Relaxed crystal structures

Sn3Si3Bi (P-3m1), relaxed in r2SCAN:
{"group": "P-3m1", "cell": {"a": 7.826, "c": 7.287}, "sites": [["Sn", "6i", 0.1977, 0.8023, 0.0897], ["Si", "6i", 0.1628, 0.8372, 0.4469], ["Bi", "2d", "1/3", "2/3", 0.6334]]}

Sn3Si3Bi (P3m1), relaxed in r2SCAN:
{"group": "P3m1", "cell": {"a": 4.27, "c": 25.984}, "sites": [["Bi", "1a", 0, 0, 0], ["Si", "1b", "1/3", "2/3", 0.0467], ["Si", "1b", "1/3", "2/3", 0.1365], ["Sn", "1c", "2/3", "1/3", 0.1694], ["Sn", "1c", "2/3", "1/3", 0.2787], ["Si", "1a", 0, 0, 0.3121], ["Si", "1a", 0, 0, 0.4025], ["Sn", "1b", "1/3", "2/3", 0.4358], ["Sn", "1b", "1/3", "2/3", 0.5451], ["Si", "1c", "2/3", "1/3", 0.5785], ["Si", "1c", "2/3", "1/3", 0.6689], ["Sn", "1a", 0, 0, 0.7022], ["Sn", "1a", 0, 0, 0.811], ["Bi", "1b", "1/3", "2/3", 0.8679]]}

Sn3Si3Bi (P3), relaxed in r2SCAN:
{"group": "P3", "cell": {"a": 7.852, "c": 38.409}, "sites": [["Si", "1a", 0, 0, 0.0308], ["Si", "3d", 0.4927, -0.0023, 0.0331], ["Si", "1b", "1/3", "2/3", 0.0538], ["Si", "3d", 0.8432, 0.6695, 0.0517], ["Si", "1b", "1/3", "2/3", 0.1155], ["Si", "3d", 0.8599, 0.6836, 0.1129], ["Bi", "1c", "2/3", "1/3", 0.1439], ["Si", "3d", 0.1414, 0.3325, 0.1349], ["Sn", "3d", 0.02, 0.3351, 0.2011], ["Sn", "3d", 0.3443, 0.3315, 0.2289], ["Sn", "3d", 0.3401, 0.3329, 0.3028], ["Sn", "1a", 0, 0, 0.3277], ["Sn", "1b", "1/3", "2/3", 0.3274], ["Sn", "1c", "2/3", "1/3", 0.3316], ["Sn", "1a", 0, 0, 0.4017], ["Sn", "1b", "1/3", "2/3", 0.4015], ["Sn", "1c", "2/3", "1/3", 0.4048], ["Sn", "3d", 0.3304, -0.0032, 0.4287], ["Sn", "3d", 0.3323, -0.0013, 0.5024], ["Sn", "3d", 0.667, 0.0009, 0.5285], ["Sn", "3d", 0.6671, 0.0058, 0.6027], ["Sn", "3d", 0.3275, -0.0064, 0.6288], ["Bi", "3d", 0.9518, 0.3382, 0.7041], ["Bi", "1a", 0, 0, 0.7334], ["Bi", "1b", "1/3", "2/3", 0.7357], ["Bi", "3d", 0.8014, 0.5926, 0.8017], ["Bi", "1b", "1/3", "2/3", 0.8528], ["Si", "3d", 0.8308, 0.6614, 0.8715], ["Si", "1c", "2/3", "1/3", 0.8932], ["Si", "3d", 0.1648, 0.329, 0.889], ["Si", "1c", "2/3", "1/3", 0.9539], ["Si", "3d", 0.1693, 0.3355, 0.9506], ["Si", "1a", 0, 0, 0.9694], ["Si", "3d", 0.4963, -0.0024, 0.9716]]}

Sn3Si3Bi (P-3), relaxed in r2SCAN:
{"group": "P-3", "cell": {"a": 8.002, "c": 36.827}, "sites": [["Si", "2d", "1/3", "2/3", 0.9875], ["Si", "6g", 0.1686, 0.3376, 0.0092], ["Si", "2d", "1/3", "2/3", 0.9234], ["Si", "6g", 0.1693, 0.339, 0.0734], ["Si", "2c", 0, 0, 0.0877], ["Si", "6g", 0.4998, -0.0011, 0.0959], ["Si", "6g", 0.5017, -0.0007, 0.1601], ["Sn", "2c", 0, 0, 0.1558], ["Sn", "2d", "1/3", "2/3", 0.1911], ["Bi", "6g", 0.8254, 0.6553, 0.196], ["Sn", "2d", "1/3", "2/3", 0.2735], ["Bi", "2c", 0, 0, 0.2733], ["Bi", "2d", "1/3", "2/3", 0.7256], ["Sn", "6g", 0.6626, -0.0061, 0.3066], ["Sn", "6g", 0.6628, -0.0045, 0.3836], ["Sn", "6g", 0.3338, 0.0029, 0.4094], ["Sn", "6g", 0.334, 0.0015, 0.487]]}

Sn14Si16Bi5 (P-3), no spin, relaxed in r2SCAN:
{"group": "P-3", "cell": {"a": 7.969, "c": 36.665}, "sites": [["Si", "2d", "1/3", "2/3", 0.989], ["Si", "6g", 0.1672, 0.3346, 0.0098], ["Si", "2d", "1/3", "2/3", 0.9244], ["Si", "6g", 0.1673, 0.3349, 0.0742], ["Si", "2c", 0, 0, 0.093], ["Si", "6g", 0.4994, -0.0016, 0.0951], ["Si", "6g", 0.5006, -0.0017, 0.159], ["Si", "2c", 0, 0, 0.1562], ["Sn", "2d", "1/3", "2/3", 0.1904], ["Bi", "6g", 0.8333, 0.6699, 0.193], ["Sn", "2d", "1/3", "2/3", 0.2725], ["Bi", "2c", 0, 0, 0.2723], ["Bi", "2d", "1/3", "2/3", 0.7282], ["Sn", "6g", 0.6624, -0.004, 0.3054], ["Sn", "6g", 0.663, -0.0036, 0.3826], ["Sn", "6g", 0.3334, 0.0023, 0.4089], ["Sn", "6g", 0.3337, 0.0011, 0.4868]]}

Sn3Si3Bi (P3), relaxed in r2SCAN:
{"group": "P3", "cell": {"a": 7.851, "c": 38.522}, "sites": [["Si", "1a", 0, 0, 0.0308], ["Si", "3d", 0.4938, -0.0027, 0.0347], ["Si", "1b", "1/3", "2/3", 0.0556], ["Si", "3d", 0.8428, 0.6722, 0.0526], ["Si", "1b", "1/3", "2/3", 0.1171], ["Si", "3d", 0.8593, 0.6928, 0.1135], ["Bi", "1c", "2/3", "1/3", 0.1387], ["Si", "3d", 0.1482, 0.3333, 0.1374], ["Sn", "3d", 0.0328, 0.3327, 0.2038], ["Sn", "1c", "2/3", "1/3", 0.2195], ["Sn", "1a", 0, 0, 0.2367], ["Sn", "1b", "1/3", "2/3", 0.2364], ["Sn", "1c", "2/3", "1/3", 0.2986], ["Sn", "1a", 0, 0, 0.3097], ["Sn", "1b", "1/3", "2/3", 0.3094], ["Sn", "3d", 0.6664, 0.0123, 0.332], ["Sn", "3d", 0.6664, 0.0026, 0.4056], ["Sn", "3d", 0.3313, -0.0018, 0.4318], ["Sn", "3d", 0.3322, -0.0005, 0.5053], ["Sn", "1a", 0, 0, 0.5318], ["Sn", "1b", "1/3", "2/3", 0.5313], ["Sn", "1c", "2/3", "1/3", 0.531], ["Sn", "1a", 0, 0, 0.6054], ["Sn", "1b", "1/3", "2/3", 0.6047], ["Sn", "1c", "2/3", "1/3", 0.6047], ["Sn", "3d", 0.6655, -0.0017, 0.6309], ["Bi", "3d", 0.3864, 0.3386, 0.7065], ["Bi", "1a", 0, 0, 0.7355], ["Bi", "1b", "1/3", "2/3", 0.7381], ["Bi", "3d", 0.7877, 0.5925, 0.8036], ["Bi", "1b", "1/3", "2/3", 0.8541], ["Si", "3d", 0.8287, 0.6613, 0.8732], ["Si", "1c", "2/3", "1/3", 0.8949], ["Si", "3d", 0.1667, 0.3298, 0.8905], ["Si", "1c", "2/3", "1/3", 0.9555], ["Si", "3d", 0.1702, 0.3364, 0.9519], ["Si", "1a", 0, 0, 0.9699], ["Si", "3d", 0.4962, -0.0026, 0.9732]]}

Sn29Si31Bi10 (P3), no spin, relaxed in r2SCAN:
{"group": "P3", "cell": {"a": 7.818, "c": 38.599}, "sites": [["Si", "1a", 0, 0, 0.0308], ["Si", "3d", 0.4949, -0.0021, 0.0334], ["Si", "1b", "1/3", "2/3", 0.0541], ["Si", "3d", 0.841, 0.6708, 0.052], ["Si", "1b", "1/3", "2/3", 0.1155], ["Si", "3d", 0.8449, 0.6714, 0.1131], ["Si", "1c", "2/3", "1/3", 0.1287], ["Si", "3d", 0.1529, 0.3332, 0.1351], ["Sn", "3d", 0.035, 0.3339, 0.2006], ["Sn", "1c", "2/3", "1/3", 0.1954], ["Sn", "1a", 0, 0, 0.2341], ["Sn", "1b", "1/3", "2/3", 0.2344], ["Bi", "1c", "2/3", "1/3", 0.2938], ["Sn", "1a", 0, 0, 0.3072], ["Sn", "1b", "1/3", "2/3", 0.3074], ["Sn", "3d", 0.6669, 0.0112, 0.3319], ["Sn", "3d", 0.6666, 0.0031, 0.4053], ["Sn", "3d", 0.3309, -0.0022, 0.4314], ["Sn", "3d", 0.332, -0.0007, 0.5048], ["Sn", "1a", 0, 0, 0.5314], ["Sn", "1b", "1/3", "2/3", 0.5309], ["Sn", "1c", "2/3", "1/3", 0.5305], ["Sn", "1a", 0, 0, 0.6048], ["Sn", "1b", "1/3", "2/3", 0.6041], ["Sn", "1c", "2/3", "1/3", 0.6039], ["Sn", "3d", 0.6654, -0.0016, 0.6304], ["Bi", "3d", 0.3878, 0.3389, 0.7057], ["Bi", "1a", 0, 0, 0.7349], ["Bi", "1b", "1/3", "2/3", 0.7376], ["Bi", "3d", 0.7884, 0.5935, 0.8029], ["Bi", "1b", "1/3", "2/3", 0.8535], ["Si", "3d", 0.8289, 0.6615, 0.8723], ["Si", "1c", "2/3", "1/3", 0.894], ["Si", "3d", 0.1665, 0.3296, 0.8898], ["Si", "1c", "2/3", "1/3", 0.9544], ["Si", "3d", 0.1697, 0.3358, 0.9511], ["Si", "1a", 0, 0, 0.9698], ["Si", "3d", 0.4967, -0.0025, 0.9722]]}

Sn3Si3Bi (P3), relaxed in r2SCAN:
{"group": "P3", "cell": {"a": 7.795, "c": 43.184}, "sites": [["Si", "1a", 0, 0, 0.0268], ["Si", "3d", 0.4965, 0, 0.0269], ["Si", "1b", "1/3", "2/3", 0.0449], ["Si", "3d", 0.8402, 0.6684, 0.0445], ["Si", "1b", "1/3", "2/3", 0.0999], ["Si", "3d", 0.8481, 0.6703, 0.0992], ["Si", "1c", "2/3", "1/3", 0.1146], ["Si", "3d", 0.1488, 0.3349, 0.1183], ["Si", "1c", "2/3", "1/3", 0.1687], ["Sn", "3d", 0.0133, 0.336, 0.176], ["Sn", "1a", 0, 0, 0.2039], ["Sn", "1b", "1/3", "2/3", 0.205], ["Sn", "1a", 0, 0, 0.2698], ["Sn", "1b", "1/3", "2/3", 0.2705], ["Bi", "3d", 0.393, 0.3337, 0.2865], ["Sn", "3d", 0.327, 0.3299, 0.3534], ["Sn", "3d", 0.3395, 0.0033, 0.3773], ["Bi", "3d", 0.2673, 0.0002, 0.4442], ["Sn", "1b", "1/3", "2/3", 0.4592], ["Sn", "1c", "2/3", "1/3", 0.4603], ["Bi", "1a", 0, 0, 0.5202], ["Bi", "1b", "1/3", "2/3", 0.5288], ["Sn", "1c", "2/3", "1/3", 0.5269], ["Sn", "3d", 0.6846, 0.014, 0.5544], ["Sn", "3d", 0.6651, -0.0035, 0.62], ["Sn", "3d", 0.6682, 0.6651, 0.6436], ["Bi", "3d", 0.6054, 0.6666, 0.7106], ["Sn", "1a", 0, 0, 0.7268], ["Sn", "1c", "2/3", "1/3", 0.7264], ["Sn", "1a", 0, 0, 0.7923], ["Sn", "1c", "2/3", "1/3", 0.7918], ["Sn", "3d", 0.964, 0.6653, 0.8222], ["Sn", "1b", "1/3", "2/3", 0.8256], ["Si", "3d", 0.8467, 0.6663, 0.8808], ["Si", "1b", "1/3", "2/3", 0.8853], ["Si", "3d", 0.156, 0.3299, 0.9], ["Si", "1c", "2/3", "1/3", 0.8988], ["Si", "3d", 0.1615, 0.3307, 0.9546], ["Si", "1c", "2/3", "1/3", 0.9538], ["Si", "3d", 0.5018, 0.0003, 0.972], ["Si", "1a", 0, 0, 0.9727]]}

Sn35Si32Bi10 (P3), no spin, relaxed in r2SCAN:
{"group": "P3", "cell": {"a": 7.812, "c": 43.096}, "sites": [["Si", "1a", 0, 0, 0.0268], ["Si", "3d", 0.4977, -0.0001, 0.0272], ["Si", "1b", "1/3", "2/3", 0.0453], ["Si", "3d", 0.8389, 0.6691, 0.0447], ["Si", "1b", "1/3", "2/3", 0.1005], ["Si", "3d", 0.8442, 0.6698, 0.0994], ["Si", "1c", "2/3", "1/3", 0.1142], ["Si", "3d", 0.153, 0.3339, 0.1186], ["Sn", "1c", "2/3", "1/3", 0.174], ["Sn", "3d", 0.036, 0.335, 0.1773], ["Sn", "1a", 0, 0, 0.207], ["Sn", "1b", "1/3", "2/3", 0.2077], ["Sn", "1a", 0, 0, 0.2727], ["Sn", "1b", "1/3", "2/3", 0.2732], ["Bi", "3d", 0.3929, 0.3335, 0.289], ["Sn", "3d", 0.3266, 0.3289, 0.356], ["Sn", "3d", 0.3404, 0.0028, 0.3797], ["Bi", "3d", 0.2752, -0.0012, 0.4469], ["Sn", "1b", "1/3", "2/3", 0.4648], ["Sn", "1c", "2/3", "1/3", 0.4641], ["Bi", "1a", 0, 0, 0.5216], ["Sn", "1b", "1/3", "2/3", 0.531], ["Sn", "1c", "2/3", "1/3", 0.5303], ["Sn", "3d", 0.6741, 0.0015, 0.5541], ["Sn", "3d", 0.6663, -0.002, 0.6198], ["Sn", "3d", 0.6672, 0.6656, 0.6434], ["Bi", "3d", 0.607, 0.6666, 0.7105], ["Sn", "1a", 0, 0, 0.7268], ["Sn", "1c", "2/3", "1/3", 0.7264], ["Sn", "1a", 0, 0, 0.7925], ["Sn", "1c", "2/3", "1/3", 0.7918], ["Sn", "3d", 0.9641, 0.6651, 0.8222], ["Sn", "1b", "1/3", "2/3", 0.8255], ["Si", "3d", 0.847, 0.6662, 0.8809], ["Si", "1b", "1/3", "2/3", 0.8853], ["Si", "3d", 0.1558, 0.3301, 0.9001], ["Si", "1c", "2/3", "1/3", 0.8989], ["Si", "3d", 0.1611, 0.3308, 0.9548], ["Si", "1c", "2/3", "1/3", 0.9541], ["Si", "3d", 0.5023, 0.0001, 0.9722], ["Si", "1a", 0, 0, 0.9727]]}

Sn3Si3Bi (P1), relaxed in r2SCAN:
{"group": "P1", "cell": {"a": 7.846, "b": 7.843, "c": 38.646, "alpha": 90, "beta": 90.02, "gamma": 119.97}, "sites": [["Si", "1a", 0, 0, 0.0308], ["Si", "1a", 0.4957, 0.998, 0.0321], ["Si", "1a", 0.0018, 0.4973, 0.0334], ["Si", "1a", 0.5031, 0.5055, 0.0332], ["Si", "1a", 0.3341, 0.6687, 0.0535], ["Si", "1a", 0.8405, 0.6707, 0.0519], ["Si", "1a", 0.331, 0.1695, 0.0511], ["Si", "1a", 0.8285, 0.1587, 0.0515], ["Si", "1a", 0.3415, 0.6811, 0.1146], ["Si", "1a", 0.8457, 0.6716, 0.113], ["Si", "1a", 0.3394, 0.1678, 0.1119], ["Si", "1a", 0.8151, 0.1474, 0.1124], ["Si", "1a", 0.6697, 0.333, 0.1288], ["Sn", "1a", 0.1567, 0.3329, 0.1392], ["Si", "1a", 0.6667, 0.8205, 0.1347], ["Si", "1a", 0.182, 0.8486, 0.1347], ["Sn", "1a", 0.0137, 0.3336, 0.2075], ["Sn", "1a", 0.6525, 0.7005, 0.2007], ["Sn", "1a", 0.2863, 0.9659, 0.2007], ["Sn", "1a", 0.652, 0.333, 0.1954], ["Sn", "1a", -0.0145, -0.0086, 0.2358], ["Sn", "1a", 0.3269, 0.6747, 0.236], ["Bi", "1a", 0.6678, 0.333, 0.2956], ["Sn", "1a", -0.0022, -0.0045, 0.3089], ["Sn", "1a", 0.335, 0.6702, 0.309], ["Sn", "1a", 0.6683, 0.0118, 0.3337], ["Sn", "1a", 0.9891, 0.654, 0.3338], ["Sn", "1a", 0.3425, 0.3327, 0.3324], ["Sn", "1a", 0.6669, 0.0032, 0.407], ["Sn", "1a", 0.9968, 0.6627, 0.407], ["Sn", "1a", 0.3358, 0.3331, 0.406], ["Sn", "1a", 0.3308, 0.9984, 0.4325], ["Sn", "1a", 0.0031, 0.3327, 0.4328], ["Sn", "1a", 0.6656, 0.6676, 0.4325], ["Sn", "1a", 0.332, 0.9995, 0.5058], ["Sn", "1a", 0.0011, 0.3324, 0.506], ["Sn", "1a", 0.6668, 0.6672, 0.5058], ["Sn", "1a", -0.0003, -0.0009, 0.5322], ["Sn", "1a", 0.3335, 0.6668, 0.5317], ["Sn", "1a", 0.6667, 0.333, 0.5313], ["Sn", "1a", 0, -0.0006, 0.6056], ["Sn", "1a", 0.3336, 0.6666, 0.6049], ["Sn", "1a", 0.6669, 0.3331, 0.6048], ["Sn", "1a", 0.6657, 0.9981, 0.631], ["Sn", "1a", 0.0018, 0.6667, 0.631], ["Sn", "1a", 0.333, 0.3341, 0.6309], ["Bi", "1a", 0.387, 0.3383, 0.7062], ["Bi", "1a", 0.6615, 0.0478, 0.7063], ["Bi", "1a", 0.9525, 0.613, 0.7063], ["Bi", "1a", 0.0005, 0, 0.7352], ["Bi", "1a", 0.3339, 0.6664, 0.7378], ["Bi", "1a", 0.7872, 0.5919, 0.8027], ["Bi", "1a", 0.4067, 0.1947, 0.803], ["Bi", "1a", 0.804, 0.2112, 0.803], ["Bi", "1a", 0.3329, 0.6664, 0.8537], ["Si", "1a", 0.8288, 0.6615, 0.872], ["Si", "1a", 0.3384, 0.1675, 0.8724], ["Si", "1a", 0.8325, 0.1712, 0.8724], ["Si", "1a", 0.6668, 0.334, 0.8938], ["Si", "1a", 0.166, 0.3292, 0.8899], ["Si", "1a", 0.6711, 0.837, 0.8896], ["Si", "1a", 0.1623, 0.8336, 0.8897], ["Si", "1a", 0.6669, 0.334, 0.9541], ["Si", "1a", 0.1694, 0.3357, 0.9511], ["Si", "1a", 0.6648, 0.8338, 0.9507], ["Si", "1a", 0.1655, 0.8302, 0.9508], ["Si", "1a", -0.0001, 0, 0.9698], ["Si", "1a", 0.4969, 0.9976, 0.9712], ["Si", "1a", 0.0023, 0.4993, 0.9721], ["Si", "1a", 0.5009, 0.5036, 0.972]]}

Sn (P6122), no spin, relaxed in r2SCAN:
{"group": "P6_122", "cell": {"a": 6.548, "c": 6.156}, "sites": [["Sn", "6b", 0.2329, 0.4658, 0.25]]}

Sn3Si3Bi (P1), relaxed in r2SCAN:
{"group": "P1", "cell": {"a": 7.841, "b": 7.838, "c": 39.502, "alpha": 91.91, "beta": 86.15, "gamma": 119.97}, "sites": [["Si", "1a", 0, 0, 0.0301], ["Si", "1a", 0.4953, 0.9978, 0.0313], ["Si", "1a", 0.0011, 0.4974, 0.0325], ["Si", "1a", 0.5021, 0.5054, 0.0324], ["Si", "1a", 0.3264, 0.6685, 0.0523], ["Si", "1a", 0.8332, 0.6704, 0.0507], ["Si", "1a", 0.3244, 0.1695, 0.05], ["Si", "1a", 0.8216, 0.1588, 0.0504], ["Si", "1a", 0.3134, 0.6807, 0.1121], ["Si", "1a", 0.8181, 0.6711, 0.1107], ["Si", "1a", 0.3125, 0.168, 0.1096], ["Si", "1a", 0.7873, 0.1471, 0.1101], ["Si", "1a", 0.6367, 0.3327, 0.1265], ["Sn", "1a", 0.1197, 0.3326, 0.1364], ["Si", "1a", 0.6319, 0.8199, 0.1319], ["Si", "1a", 0.1474, 0.8486, 0.1319], ["Sn", "1a", -0.0457, 0.3332, 0.2035], ["Sn", "1a", 0.5953, 0.7002, 0.1965], ["Sn", "1a", 0.2291, 0.9653, 0.1965], ["Sn", "1a", 0.5964, 0.3326, 0.1919], ["Sn", "1a", 0.9167, 0.9904, 0.2308], ["Sn", "1a", 0.2585, 0.6747, 0.2311], ["Sn", "1a", 0.906, 0.9941, 0.3026], ["Sn", "1a", 0.2437, 0.6697, 0.3029], ["Bi", "1a", 0.293, 0.3316, 0.319], ["Bi", "1a", 0.5716, 0.0585, 0.3207], ["Bi", "1a", 0.8448, 0.6053, 0.3207], ["Sn", "1a", 0.5479, -0.0034, 0.394], ["Sn", "1a", -0.1171, 0.6668, 0.394], ["Sn", "1a", 0.2129, 0.3318, 0.3928], ["Sn", "1a", 0.208, 0.0016, 0.4191], ["Sn", "1a", -0.1285, 0.3316, 0.4191], ["Sn", "1a", 0.538, 0.6616, 0.4191], ["Sn", "1a", 0.1797, -0.0024, 0.491], ["Sn", "1a", -0.1506, 0.3315, 0.4909], ["Sn", "1a", 0.5136, 0.6654, 0.491], ["Sn", "1a", -0.1615, -0.002, 0.5167], ["Sn", "1a", 0.1717, 0.6649, 0.5167], ["Sn", "1a", 0.5064, 0.3313, 0.5161], ["Sn", "1a", -0.1856, -0.0015, 0.5886], ["Sn", "1a", 0.147, 0.6642, 0.5886], ["Sn", "1a", 0.4822, 0.3312, 0.5881], ["Sn", "1a", 0.4716, -0.0028, 0.6138], ["Sn", "1a", -0.1949, 0.6649, 0.6138], ["Sn", "1a", 0.1409, 0.3314, 0.6137], ["Sn", "1a", 0.4452, -0.006, 0.6856], ["Sn", "1a", -0.2197, 0.6672, 0.6856], ["Sn", "1a", 0.1192, 0.3321, 0.6855], ["Bi", "1a", 0.1028, -0.0023, 0.7205], ["Bi", "1a", -0.2292, 0.3309, 0.7184], ["Bi", "1a", 0.4359, 0.6642, 0.7209], ["Bi", "1a", 0.8707, 0.5923, 0.8064], ["Bi", "1a", 0.4833, 0.2024, 0.8066], ["Bi", "1a", 0.8733, 0.2049, 0.8066], ["Bi", "1a", 0.3924, 0.6668, 0.8564], ["Si", "1a", 0.883, 0.661, 0.8743], ["Si", "1a", 0.3924, 0.1697, 0.8746], ["Si", "1a", 0.8839, 0.1708, 0.8746], ["Si", "1a", 0.7127, 0.3343, 0.8959], ["Si", "1a", 0.2122, 0.3294, 0.8917], ["Si", "1a", 0.7186, 0.8364, 0.8915], ["Si", "1a", 0.2106, 0.8351, 0.8916], ["Si", "1a", 0.6926, 0.3342, 0.955], ["Si", "1a", 0.1956, 0.3358, 0.9518], ["Si", "1a", 0.6917, 0.8335, 0.9515], ["Si", "1a", 0.1928, 0.831, 0.9516], ["Si", "1a", 0.0203, 0.0001, 0.9702], ["Si", "1a", 0.5172, 0.9976, 0.9717], ["Si", "1a", 0.0221, 0.4998, 0.9725], ["Si", "1a", 0.5202, 0.5035, 0.9724]]}

Sn3Si3Bi (P1), relaxed in r2SCAN:
{"group": "P1", "cell": {"a": 7.858, "b": 7.806, "c": 42.989, "alpha": 89.69, "beta": 89.9, "gamma": 120.22}, "sites": [["Si", "1a", 0, 0, 0.0285], ["Si", "1a", 0.4956, 0.9988, 0.0302], ["Si", "1a", 0.0027, 0.5, 0.0306], ["Si", "1a", 0.5047, 0.5074, 0.0307], ["Si", "1a", 0.3332, 0.6668, 0.0494], ["Si", "1a", 0.8401, 0.6701, 0.0476], ["Si", "1a", 0.3298, 0.17, 0.047], ["Si", "1a", 0.8295, 0.1597, 0.0469], ["Si", "1a", 0.3312, 0.664, 0.1048], ["Si", "1a", 0.8414, 0.6681, 0.1023], ["Si", "1a", 0.327, 0.1699, 0.1018], ["Si", "1a", 0.8248, 0.1535, 0.1018], ["Si", "1a", 0.6634, 0.3287, 0.1164], ["Si", "1a", 0.1498, 0.3266, 0.1217], ["Si", "1a", 0.6656, 0.8182, 0.1219], ["Si", "1a", 0.1748, 0.8425, 0.1219], ["Sn", "1a", 0.0291, 0.3108, 0.1808], ["Sn", "1a", 0.6761, 0.709, 0.181], ["Sn", "1a", 0.2783, 0.9585, 0.181], ["Sn", "1a", 0.662, 0.326, 0.1766], ["Si", "1a", -0.0056, -0.0087, 0.2069], ["Sn", "1a", 0.3278, 0.6584, 0.2089], ["Bi", "1a", 0.6591, 0.3228, 0.2603], ["Sn", "1a", -0.0078, -0.011, 0.268], ["Sn", "1a", 0.3251, 0.6552, 0.2739], ["Sn", "1a", 0.6655, -0.0005, 0.2935], ["Sn", "1a", 0.9808, 0.6492, 0.2936], ["Sn", "1a", 0.3308, 0.3146, 0.2936], ["Sn", "1a", 0.6593, -0.0112, 0.3597], ["Sn", "1a", -0.014, 0.6496, 0.3598], ["Sn", "1a", 0.3249, 0.3157, 0.3598], ["Sn", "1a", 0.3226, -0.0194, 0.3833], ["Sn", "1a", -0.0067, 0.3186, 0.3834], ["Sn", "1a", 0.6553, 0.6516, 0.3834], ["Sn", "1a", 0.3328, -0.0212, 0.4492], ["Sn", "1a", -0.0107, 0.3273, 0.4493], ["Sn", "1a", 0.641, 0.6357, 0.4493], ["Bi", "1a", -0.0119, -0.0205, 0.475], ["Sn", "1a", 0.3213, 0.6459, 0.4763], ["Sn", "1a", 0.6546, 0.3128, 0.4753], ["Sn", "1a", -0.0153, -0.0232, 0.5443], ["Sn", "1a", 0.3185, 0.6431, 0.5424], ["Sn", "1a", 0.6517, 0.3096, 0.5416], ["Sn", "1a", 0.6497, -0.0233, 0.5665], ["Sn", "1a", -0.0161, 0.6388, 0.5662], ["Sn", "1a", 0.3224, 0.3107, 0.5664], ["Sn", "1a", 0.6429, -0.0326, 0.6325], ["Sn", "1a", -0.0126, 0.6377, 0.6322], ["Sn", "1a", 0.3187, 0.3124, 0.6324], ["Sn", "1a", 0.3142, -0.0242, 0.656], ["Sn", "1a", -0.0212, 0.2985, 0.6556], ["Sn", "1a", 0.6569, 0.6401, 0.6561], ["Bi", "1a", 0.597, 0.6377, 0.7233], ["Bi", "1a", 0.3077, 0.9087, 0.7232], ["Bi", "1a", 0.0381, 0.3559, 0.7227], ["Bi", "1a", -0.0179, -0.0309, 0.7512], ["Bi", "1a", 0.6473, 0.2976, 0.7483], ["Bi", "1a", 0.3813, 0.2597, 0.823], ["Bi", "1a", 0.882, 0.2594, 0.8233], ["Bi", "1a", 0.2998, 0.5963, 0.8215], ["Bi", "1a", 0.8003, 0.5961, 0.8227], ["Si", "1a", 0.3356, 0.6684, 0.8836], ["Si", "1a", 0.8356, 0.6692, 0.8847], ["Si", "1a", 0.3433, 0.1836, 0.8856], ["Si", "1a", 0.8439, 0.1843, 0.8858], ["Si", "1a", 0.6718, 0.3414, 0.9046], ["Si", "1a", 0.1733, 0.3427, 0.9042], ["Si", "1a", 0.6707, 0.8414, 0.9004], ["Si", "1a", 0.1723, 0.8406, 0.9004], ["Si", "1a", 0.6699, 0.3385, 0.9592], ["Si", "1a", 0.1719, 0.3399, 0.9585], ["Si", "1a", 0.6689, 0.8396, 0.956], ["Si", "1a", 0.1699, 0.8375, 0.956], ["Si", "1a", 0.0014, 0.0017, 0.9738], ["Si", "1a", 0.4993, 0.0008, 0.9751], ["Si", "1a", 0.0045, 0.5051, 0.9757], ["Si", "1a", 0.5049, 0.5083, 0.9758]]}

SnSi (F-43m), no spin, relaxed in r2SCAN:
{"group": "F-43m", "cell": {"a": 6.017}, "sites": [["Sn", "4a", 0, 0, 0], ["Si", "4c", 0.25, 0.25, 0.25]]}

Sn3Si3Bi (P21/c), relaxed in r2SCAN:
{"group": "P2_1/c", "cell": {"a": 29.09, "b": 7.655, "c": 7.627, "beta": 90.21}, "sites": [["Sn", "4e", 0.1474, 0.0765, 0.0571], ["Sn", "4e", 0.1486, 0.0764, 0.6824], ["Sn", "4e", 0.229, 0.5792, 0.6855], ["Sn", "4e", 0.2299, 0.5787, 0.056], ["Sn", "4e", 0.3103, 0.0761, 0.0586], ["Sn", "4e", 0.3108, 0.0778, 0.6857], ["Si", "4e", 0.3869, 0.5918, 0.1249], ["Si", "4e", 0.3864, 0.5941, 0.6221], ["Si", "4e", 0.429, 0.5168, 0.8731], ["Si", "4e", 0.4312, 0.5247, 0.3751], ["Si", "4e", 0.4686, 0.2481, 0.8746], ["Si", "4e", 0.4845, 0.7448, 0.8748], ["Bi", "4e", 0.0569, 0.5558, 0.6642], ["Bi", "4e", 0.0589, 0.5587, 0.0687]]}
